Relaxed structures: P21/m MoTe2(001) on R-3m BaTiF6(11-20)

4 cells of MoTe2(001) on 3 of BaTiF6(11-20), with [010] along [0001]; the film is strained by +2.6% and +0.5% in the plane and −2.4% along its normal. The learned potential PET-MAD placed the film on the substrate, for up to three pairs of terminations. DFT then relaxed up to 6 Å on each side of the interface, with the rest of the substrate held and the rest of the film rigid, and the same atoms of each slab alone.

The interface (15 Ba, 90 F, 16 Mo, 32 Te and 15 Ti atoms), relaxed in r2SCAN+rVV10:
168
Lattice="3.5257 6.2508 0 -11.082 6.2508 0 0 0 44.8" pbc="T T F"
F 0.609 2.34 7.033
F -6.825 3.907 7.025
F -1.955 3.907 7.025
F -5.604 8.591 7.033
F -0.735 8.591 7.033
F -8.168 10.158 7.025
F -2.24 1.442 8.232
Ti -3.104 3.125 8.22
F -3.97 4.807 8.237
F 0.899 4.808 8.237
F -8.453 7.693 8.232
F -3.584 7.693 8.232
Ti -9.317 9.376 8.22
Ti -4.447 9.376 8.22
F -5.314 11.058 8.237
Ba -11.08 6.251 8.435
Ba -6.211 6.252 8.435
Ba -1.342 6.252 8.435
F -4.253 2.492 9.6
F 0.617 2.492 9.6
F -1.95 3.761 9.594
F -5.596 8.743 9.6
F -8.163 10.012 9.594
F -3.294 10.012 9.594
F -9.845 5.633 10.741
F -4.976 5.633 10.741
F -0.107 5.633 10.741
F -7.453 6.868 10.738
F -2.584 6.868 10.738
F 2.286 6.868 10.738
Ba -5.541 3.125 12.028
Ba -0.672 3.125 12.028
F -7.902 4.532 12.028
F -3.033 4.532 12.028
F 1.837 4.532 12.028
Ti -8.647 6.251 12.028
Ti -3.778 6.251 12.028
Ti 1.091 6.251 12.028
F -9.393 7.97 12.028
F -4.524 7.97 12.028
F 0.346 7.97 12.028
Ba -6.885 9.376 12.028
F -9.854 5.633 13.322
F -4.984 5.633 13.322
F -0.115 5.633 13.322
F -7.441 6.869 13.322
F -2.572 6.869 13.322
F 2.297 6.869 13.322
F -4.313 2.507 14.407
F 0.557 2.507 14.407
F -1.9 3.744 14.407
F -5.656 8.758 14.407
F -8.113 9.994 14.407
F -3.244 9.994 14.407
Ba 0 0 15.701
F -2.361 1.406 15.701
Ti -3.106 3.125 15.701
Ti 1.763 3.125 15.701
F -3.852 4.844 15.701
F 1.017 4.844 15.701
Ba -6.213 6.251 15.701
Ba -1.343 6.251 15.701
F -8.574 7.657 15.701
F -3.704 7.657 15.701
Ti -4.45 9.376 15.701
F -5.195 11.095 15.701
F -4.313 2.507 16.995
F 0.557 2.507 16.995
F -1.9 3.744 16.995
F -5.656 8.758 16.995
F -8.113 9.994 16.995
F -3.244 9.994 16.995
F -9.854 5.633 18.08
F -4.984 5.633 18.08
F -0.115 5.633 18.08
F -7.441 6.869 18.08
F -2.572 6.869 18.08
F 2.297 6.869 18.08
F -3.035 4.53 19.317
Ba -0.661 3.119 19.412
F -7.902 4.535 19.361
F 1.849 4.537 19.355
Ti -8.644 6.244 19.355
Ti -3.772 6.236 19.353
Ti 1.099 6.245 19.354
F -4.525 7.945 19.378
F 0.339 7.944 19.377
F -9.395 7.952 19.391
Ba -6.882 9.37 19.442
Ba -2.025 9.37 19.406
F -9.829 5.624 20.672
F -4.953 5.604 20.668
F -0.073 5.61 20.676
F -2.567 6.845 20.654
F -7.437 6.857 20.656
F 2.305 6.867 20.652
F -2.02 3.769 21.646
F -4.3 2.503 21.754
F -5.59 8.721 21.806
F -8.179 10.032 21.806
F -3.31 10.044 21.799
F 0.593 2.508 21.866
Ba -1.312 6.255 22.94
Ba 0.004 0.014 22.972
Ba -6.199 6.244 22.963
F -2.301 1.427 23.089
Ti -3.103 3.141 23.074
F -8.443 7.691 23.144
F -3.532 7.72 23.142
F 0.951 4.825 23.235
F -3.894 4.856 23.156
Ti -9.29 9.381 23.215
Ti -4.436 9.372 23.175
F -5.332 11.036 23.183
F -1.788 3.848 24.143
F -4.252 2.459 24.325
F 0.673 2.35 24.436
F -6.817 3.916 24.37
F -5.578 8.541 24.358
F -8.071 10.13 24.366
Te -1.76 4.035 27.148
Te 0.011 7.138 27.122
Te -7.316 7.156 27.059
Te -5.559 10.305 27.07
Te 0.141 0.884 27.684
Te -5.366 4.01 27.652
Te 1.903 4.018 27.694
Te -3.607 7.136 27.654
Mo -3.192 2.768 29.039
Mo -8.729 5.902 29.002
Mo -6.964 9.026 28.987
Mo -1.423 5.906 29.052
Mo -5.861 6.34 29.192
Mo -4.092 9.477 29.188
Mo -0.314 3.212 29.255
Mo 1.444 6.332 29.256
Te -3.676 5.106 30.501
Te -9.186 8.223 30.493
Te -1.915 8.241 30.5
Te -7.424 11.341 30.497
Te -7.277 5.086 31.117
Te -5.512 8.211 31.106
Te -1.745 1.956 31.169
Te 0.023 5.079 31.176
Te -4.402 3.474 33.814
Te -9.943 6.599 33.814
Te -2.639 6.599 33.814
Te -8.18 9.725 33.814
Te -0.78 3.486 34.44
Te -6.321 6.611 34.44
Te 0.983 6.611 34.44
Te -4.558 9.736 34.44
Mo -2.955 4.712 35.736
Mo -8.496 7.838 35.736
Mo -1.192 7.837 35.736
Mo -6.733 10.963 35.736
Mo -0.303 1.155 35.938
Mo -5.844 4.28 35.938
Mo 1.46 4.28 35.938
Mo -4.081 7.405 35.938
Te -2.481 2.384 37.278
Te -8.022 5.51 37.278
Te -0.718 5.51 37.278
Te -6.259 8.635 37.278
Te 1.151 2.397 37.864
Te -4.391 5.522 37.864
Te 2.913 5.523 37.864
Te -2.628 8.648 37.864

The strained slab of P21/m MoTe2(001) alone (16 Mo and 32 Te atoms), relaxed in r2SCAN+rVV10:
48
Lattice="3.5257 6.2508 0 -11.082 6.2508 0 0 0 24" pbc="T T F"
Te -1.68 4.06 6.644
Te -7.221 7.186 6.644
Te 0.08 7.189 6.651
Te -5.462 10.314 6.651
Te 0.244 0.917 7.235
Te -5.297 4.042 7.235
Te 2.007 4.04 7.229
Te -3.534 7.165 7.229
Mo -3.097 2.807 8.578
Mo -8.638 5.933 8.578
Mo -1.341 5.925 8.577
Mo -6.882 9.049 8.578
Mo -0.23 3.245 8.773
Mo -5.77 6.372 8.773
Mo 1.529 6.363 8.774
Mo -4.013 9.488 8.774
Te -3.575 5.13 10.058
Te -9.117 8.256 10.059
Te -1.812 8.253 10.053
Te -7.353 11.378 10.053
Te -1.645 1.979 10.692
Te -7.186 5.105 10.691
Te 0.114 5.107 10.697
Te -5.427 8.233 10.697
Te -4.181 3.413 13.368
Te -9.722 6.538 13.368
Te -2.418 6.538 13.368
Te -7.959 9.663 13.368
Te -0.558 3.424 13.994
Te -6.099 6.55 13.994
Te 1.205 6.55 13.994
Te -4.336 9.675 13.994
Mo -2.733 4.651 15.29
Mo -8.274 7.776 15.29
Mo -0.971 7.776 15.29
Mo -6.512 10.902 15.29
Mo -0.081 1.093 15.492
Mo -5.622 4.219 15.492
Mo 1.682 4.219 15.492
Mo -3.859 7.344 15.492
Te -2.26 2.323 16.832
Te -7.801 5.448 16.832
Te -0.497 5.448 16.832
Te -6.038 8.574 16.832
Te -4.169 5.461 17.419
Te -9.71 8.587 17.419
Te -2.406 8.587 17.419
Te -7.947 11.712 17.419

The interface (15 Ba, 90 F, 16 Mo, 32 Te and 15 Ti atoms), relaxed in r2SCAN+rVV10:
168
Lattice="3.5257 6.2508 0 -11.082 6.2508 0 0 0 44.8" pbc="T T F"
F 0.609 2.34 7.046
F -6.825 3.907 7.038
F -1.955 3.907 7.038
F -5.604 8.591 7.046
F -0.735 8.591 7.046
F -8.168 10.158 7.038
F -2.24 1.442 8.245
Ti -3.104 3.125 8.233
F -8.453 7.693 8.245
F -3.584 7.693 8.245
Ti -9.317 9.376 8.233
Ti -4.447 9.376 8.233
F -3.97 4.807 8.251
F 0.899 4.808 8.251
F -5.314 11.058 8.251
Ba -11.08 6.251 8.449
Ba -6.211 6.252 8.449
Ba -1.342 6.252 8.449
F -4.253 2.492 9.614
F 0.617 2.492 9.614
F -1.95 3.761 9.607
F -5.596 8.743 9.614
F -8.163 10.012 9.607
F -3.294 10.012 9.607
F -9.845 5.633 10.754
F -4.976 5.633 10.754
F -0.107 5.633 10.754
F -7.453 6.868 10.751
F -2.584 6.868 10.751
F 2.286 6.868 10.751
Ba -5.541 3.125 12.041
Ba -0.672 3.125 12.041
F -7.902 4.532 12.041
F -3.033 4.532 12.041
F 1.837 4.532 12.041
Ti -8.647 6.251 12.041
Ti -3.778 6.251 12.041
Ti 1.091 6.251 12.041
F -9.393 7.97 12.041
F -4.524 7.97 12.041
F 0.346 7.97 12.041
Ba -6.885 9.376 12.041
F -9.854 5.633 13.335
F -4.984 5.633 13.335
F -0.115 5.633 13.335
F -7.441 6.869 13.335
F -2.572 6.869 13.335
F 2.297 6.869 13.335
F -4.313 2.507 14.421
F 0.557 2.507 14.421
F -1.9 3.744 14.421
F -5.656 8.758 14.421
F -8.113 9.994 14.421
F -3.244 9.994 14.421
Ba 0 0 15.714
F -2.361 1.406 15.714
Ti -3.106 3.125 15.714
Ti 1.763 3.125 15.714
F -3.852 4.844 15.714
F 1.017 4.844 15.714
Ba -6.213 6.251 15.714
Ba -1.343 6.251 15.714
F -8.574 7.657 15.714
F -3.704 7.657 15.714
Ti -4.45 9.376 15.714
F -5.195 11.095 15.714
F -4.313 2.507 17.008
F 0.557 2.507 17.008
F -1.9 3.744 17.008
F -5.656 8.758 17.008
F -8.113 9.994 17.008
F -3.244 9.994 17.008
F -9.854 5.633 18.094
F -4.984 5.633 18.094
F -0.115 5.633 18.094
F -7.441 6.869 18.094
F -2.572 6.869 18.094
F 2.297 6.869 18.094
F -4.522 7.97 19.328
Ba -5.532 3.128 19.422
F -7.894 4.558 19.403
F -3.031 4.556 19.386
F 1.84 4.553 19.404
Ti -8.656 6.259 19.366
Ti -3.785 6.264 19.367
Ti 1.088 6.26 19.368
F -9.405 7.967 19.372
F 0.345 7.969 19.366
Ba -6.894 9.381 19.427
Ba -0.675 3.136 19.453
F -9.862 5.642 20.666
F -4.991 5.648 20.666
F -0.12 5.649 20.667
F -7.482 6.89 20.687
F -2.606 6.899 20.682
F 2.27 6.886 20.687
F -5.543 8.701 21.662
F -4.212 2.447 21.809
F 0.62 2.503 21.832
F -1.969 3.811 21.802
F -3.258 9.953 21.799
F -8.129 9.995 21.857
Ba -6.275 6.199 22.954
Ba -11.063 6.255 22.988
Ba -1.333 6.278 22.973
F 0.924 4.838 23.148
Ti -4.48 9.315 23.103
F -5.276 11.036 23.1
F -2.166 1.508 23.212
Ti -3.099 3.148 23.181
Ti 1.763 3.143 23.219
F -4.053 4.766 23.157
F -3.661 7.619 23.185
F -8.508 7.681 23.223
F -5.796 8.576 24.159
F -1.96 4.023 24.343
F 0.572 2.408 24.403
F -0.7 8.585 24.381
F -3.363 10.008 24.378
F -8.182 10.186 24.421
Te -1.479 2.564 27.073
Te -7.013 5.732 27.099
Te 0.281 5.71 27.052
Te -5.236 8.854 27.128
Te -3.402 5.738 27.647
Te -8.926 8.851 27.668
Te -1.645 8.867 27.672
Te -7.166 11.982 27.658
Mo -0.057 3.838 28.98
Mo -5.59 6.979 29.027
Mo 1.703 6.96 28.993
Mo -3.82 10.115 29.031
Mo -2.922 3.401 29.197
Mo -8.465 6.538 29.227
Mo -1.158 6.531 29.194
Mo -6.702 9.659 29.232
Te 0.408 1.522 30.478
Te -5.103 4.646 30.492
Te 2.17 4.641 30.476
Te -3.345 7.773 30.49
Te -1.489 4.656 31.109
Te -7.037 7.789 31.149
Te 0.266 7.784 31.116
Te -5.28 10.92 31.148
Te 1.334 3.064 33.803
Te -4.207 6.189 33.803
Te 3.097 6.189 33.803
Te -2.444 9.315 33.803
Te -2.278 3.039 34.424
Te -7.819 6.164 34.424
Te -0.515 6.164 34.424
Te -6.056 9.29 34.424
Mo -0.108 1.813 35.728
Mo -5.649 4.938 35.728
Mo 1.655 4.938 35.728
Mo -3.886 8.063 35.728
Mo -2.764 5.369 35.924
Mo -8.305 8.495 35.924
Mo -1.001 8.495 35.924
Mo -6.542 11.62 35.924
Te -0.586 4.14 37.268
Te -6.127 7.265 37.268
Te 1.176 7.265 37.268
Te -4.365 10.39 37.268
Te -4.213 4.128 37.853
Te -9.754 7.253 37.853
Te -2.45 7.253 37.853
Te -7.991 10.378 37.853

The strained slab of P21/m MoTe2(001) alone (16 Mo and 32 Te atoms), relaxed in r2SCAN+rVV10:
48
Lattice="3.5257 6.2508 0 -11.082 6.2508 0 0 0 24" pbc="T T F"
Te 0.23 5.709 6.647
Te -5.311 8.835 6.647
Te -1.529 2.583 6.652
Te -7.07 5.708 6.653
Te -3.445 5.723 7.241
Te -8.985 8.848 7.241
Te -1.683 8.847 7.236
Te -7.224 11.973 7.236
Mo -0.102 3.843 8.577
Mo -5.643 6.968 8.577
Mo 1.658 6.96 8.576
Mo -3.883 10.085 8.577
Mo -2.974 3.391 8.786
Mo -8.515 6.516 8.786
Mo -1.208 6.523 8.786
Mo -6.749 9.65 8.786
Te 0.367 1.511 10.055
Te -5.174 4.636 10.054
Te 2.132 4.638 10.06
Te -3.409 7.763 10.06
Te -1.541 4.647 10.703
Te -7.082 7.773 10.703
Te 0.228 7.77 10.707
Te -5.314 10.896 10.708
Te 1.467 2.954 13.372
Te -4.074 6.079 13.372
Te 3.23 6.079 13.372
Te -2.311 9.204 13.372
Te -2.145 2.928 13.992
Te -7.686 6.054 13.992
Te -0.382 6.054 13.992
Te -5.923 9.179 13.992
Mo 0.024 1.702 15.296
Mo -5.517 4.828 15.296
Mo 1.787 4.828 15.296
Mo -3.754 7.953 15.296
Mo -2.631 5.259 15.492
Mo -8.172 8.384 15.492
Mo -0.869 8.384 15.492
Mo -6.41 11.509 15.492
Te -0.454 4.029 16.837
Te -5.995 7.155 16.837
Te 1.309 7.155 16.837
Te -4.232 10.28 16.837
Te -4.08 4.017 17.421
Te -9.621 7.142 17.421
Te -2.317 7.142 17.421
Te -7.858 10.268 17.421
